Relaxed structures: Al0.1875Ga0.8125As0.5Sb0.5/AlAs0.5Sb0.5 on InP(001)

Each layer is strained to the substrate's lattice, and an alloy is one quasirandom cell.

A superlattice of the two layers (Al28As26Ga20Sb22), relaxed in r2SCAN:
96
Lattice="8.3226 0 0 0 8.3226 0 0 0 35.4414" pbc="T T T"
Ga 4.082 4.072 0.634
Ga 0.075 4.184 0.621
Ga 4.178 0.071 0.732
Al 8.31 8.316 0.703
As 2.083 0.002 2.075
As 2.086 4.16 2.07
Sb 6.232 4.159 2.135
As 6.242 8.32 2.115
Ga 2.07 2.081 3.444
Ga 2.147 6.247 3.485
Ga 6.261 1.963 3.576
Ga 6.149 6.354 3.61
As 4.113 6.291 5.012
Sb 0.046 2.041 5.102
Sb 4.126 2.06 5.065
Sb 0.025 6.276 5.065
Ga 4.156 4.297 6.467
Ga 8.32 4.169 6.603
Ga 4.06 8.215 6.582
Al 0.138 8.307 6.735
Sb 2.123 4.19 8.112
Sb 6.196 4.201 8.125
As 2.141 8.276 8.146
Sb 6.207 8.289 8.135
Al 2.201 1.966 9.563
Ga 6.115 2.083 9.669
Ga 2.095 6.322 9.66
Ga 6.238 6.245 9.769
As 4.116 2.048 11.104
Sb 0.026 2.059 11.09
As 0.043 6.28 11.095
As 4.127 6.263 11.092
Ga 4.062 4.169 12.434
Ga 0.116 4.276 12.525
Ga 4.147 8.303 12.52
Al 0.013 8.212 12.627
Sb 6.215 4.195 13.939
As 6.204 8.264 13.923
As 2.125 4.202 13.963
As 2.119 8.283 13.97
Ga 6.227 1.956 15.32
Ga 2.104 2.081 15.291
Ga 2.193 6.246 15.431
Ga 6.123 6.345 15.47
Sb 0.002 2.04 16.857
Sb 4.166 2.057 16.91
Sb 8.32 6.273 16.916
As 4.16 6.284 16.965
Al 8.216 4.135 18.43
Al 4.262 4.259 18.384
Al 0.018 0.019 18.538
Al 4.145 8.245 18.485
As 2.085 0.005 19.913
As 6.236 0.001 19.871
Sb 2.084 4.16 19.906
As 6.233 4.159 19.886
Al 6.317 6.251 21.246
Al 6.228 2.067 21.286
Al 2.094 1.971 21.406
Al 1.98 6.357 21.372
As 4.2 2.03 22.748
As 8.284 2.047 22.713
Sb 4.189 6.267 22.817
As 8.27 6.283 22.759
Al 8.307 4.152 24.068
Al 8.219 0.019 24.18
Al 4.165 4.014 24.205
Al 4.279 0.124 24.317
Sb 2.046 0.044 25.748
As 6.294 0.058 25.732
Sb 2.031 4.11 25.741
Sb 6.28 4.128 25.75
Al 6.25 6.375 27.165
Al 6.354 1.971 27.293
Al 2.082 6.238 27.294
Al 1.947 2.076 27.422
Sb 4.196 2.049 28.837
Sb 4.212 6.284 28.845
Sb 8.279 6.27 28.84
As 8.265 2.035 28.851
Al 8.199 4.041 30.281
Al 8.304 0.105 30.39
Al 4.307 4.158 30.401
Al 4.171 0.015 30.509
As 2.034 0.055 31.804
Sb 2.05 4.13 31.791
As 6.282 0.038 31.852
As 6.298 4.119 31.858
Al 6.369 6.245 33.174
Al 1.944 6.362 33.206
Al 2.062 1.983 33.346
Al 6.263 2.07 33.308
Sb 4.159 6.265 34.631
As 4.162 2.04 34.678
As 8.321 2.054 34.732
As 8.317 6.282 34.694
